Relaxed structures: In0.875Ga0.125As/Al0.4375Ga0.5625As0.4375Sb0.5625 on In0.375Al0.625As(001)

Each layer is strained to the substrate's lattice, and an alloy is one quasirandom cell.

Bulk Al0.4375Ga0.5625As0.4375Sb0.5625, strained in its (001) plane (7 Al, 7 As, 9 Ga and 9 Sb atoms), relaxed in r2SCAN+rVV10:
32
Lattice="8.235 0 0 0 8.235 0 0 0 12.0295" pbc="T T T"
Al 0.013 4.112 0.555
Ga 4.107 3.997 0.684
Ga 8.231 0.024 0.761
Ga 4.125 0.099 0.849
As 6.204 0.039 2.211
As 2.033 0.052 2.193
Sb 2.025 4.082 2.206
Sb 6.209 4.09 2.214
Al 2.054 6.295 3.611
Ga 1.968 1.968 3.729
Ga 6.17 6.292 3.656
Ga 6.273 1.951 3.755
As 0.02 1.99 5.214
Sb 4.104 2.007 5.248
Sb 0.01 6.216 5.233
Sb 4.097 6.233 5.246
Al 0.005 3.98 6.639
Al 0.098 0.111 6.782
Ga 4.119 4.119 6.769
Ga 4.02 0.004 6.906
As 2.015 0.043 8.328
Sb 6.203 0.027 8.316
Sb 2.024 4.087 8.318
Sb 6.215 4.076 8.321
Al 1.948 6.295 9.774
Al 2.058 1.95 9.884
Al 6.299 6.189 9.878
Ga 6.164 2.03 9.953
As 0.009 2.01 11.294
As 4.101 1.998 11.311
As 0.033 6.238 11.318
Sb 4.1 6.214 11.316

A superlattice of the two layers (9 Al, 34 As, 18 Ga, 21 In and 14 Sb atoms), relaxed in r2SCAN:
96
Lattice="8.235 0 0 0 8.235 0 0 0 36.8069" pbc="T T T"
In 8.232 0.066 0.744
In 0.002 4.042 0.67
Ga 4.116 4.107 0.748
In 4.121 0.01 0.857
As 2.135 4.09 2.212
As 6.101 4.098 2.197
As 2.025 0.03 2.369
As 6.212 0.02 2.364
In 6.184 6.134 3.847
In 2.073 2.1 3.933
In 6.164 2.103 3.894
In 2.051 6.138 3.85
As 4.121 6.167 5.428
As 4.141 2.067 5.515
As 8.213 2.078 5.499
As 8.232 6.157 5.45
In 8.207 4.139 7.077
In 4.144 4.151 7.061
In 4.142 8.201 7.053
In 8.205 8.213 7.068
As 2.071 0 8.618
As 2.064 4.12 8.597
As 6.17 4.216 8.699
As 6.156 8.131 8.721
In 2.087 2.078 10.188
In 6.155 2.073 10.189
In 2.081 6.16 10.187
Ga 6.156 6.154 10.192
As 8.139 6.165 11.624
As 0.004 2.062 11.73
As 4.212 6.076 11.717
As 4.12 2.162 11.818
In 4.135 8.21 13.235
In 8.216 8.199 13.244
Ga 4.14 4.142 13.264
In 8.219 4.146 13.274
As 2.163 4.152 14.74
As 6.076 4.132 14.777
As 2.063 8.202 14.794
As 6.171 8.22 14.827
In 2.079 2.061 16.329
In 6.155 2.058 16.364
In 2.1 6.174 16.406
In 6.136 6.176 16.409
As 0.004 2.038 17.933
As 4.112 2.023 17.977
As 8.234 6.199 17.962
As 4.12 6.196 18.062
Al 8.221 4.111 19.234
Ga 4.126 4.073 19.324
Ga 4.12 0.03 19.442
Ga 8.233 0.007 19.379
As 2.038 0.03 20.806
As 6.198 0.021 20.823
Sb 2.032 4.094 20.834
Sb 6.198 4.098 20.886
Al 2.049 6.293 22.247
Ga 1.992 1.962 22.333
Ga 6.174 6.301 22.306
Ga 6.255 1.933 22.374
As 0.027 1.981 23.809
Sb 4.103 2 23.882
Sb 0.013 6.214 23.871
Sb 4.093 6.235 23.878
Al 0.007 3.965 25.251
Al 0.098 0.117 25.396
Ga 4.123 4.118 25.398
Ga 4.012 0.001 25.536
As 2.007 0.047 26.944
Sb 6.205 0.028 26.93
Sb 2.019 4.088 26.936
Sb 6.225 4.074 26.942
Al 1.944 6.302 28.385
Al 2.053 1.95 28.496
Al 6.307 6.193 28.494
Ga 6.169 2.025 28.57
As 0.014 2.005 29.913
As 4.096 1.994 29.909
Sb 4.098 6.22 29.917
As 0.039 6.253 29.935
Al 0.027 4.12 31.177
Ga 4.092 3.995 31.298
Ga 8.232 0.03 31.432
Ga 4.123 0.104 31.484
Sb 2.025 4.089 32.841
Sb 6.206 4.092 32.793
As 6.184 0.05 32.868
As 2.052 0.065 32.858
Al 2.091 6.295 34.258
Ga 6.138 6.26 34.261
Ga 1.969 1.99 34.396
Ga 6.269 2.001 34.378
As 8.232 2.017 35.829
Sb 8.23 6.211 35.783
Sb 4.123 2.096 35.893
Sb 4.115 6.143 35.907
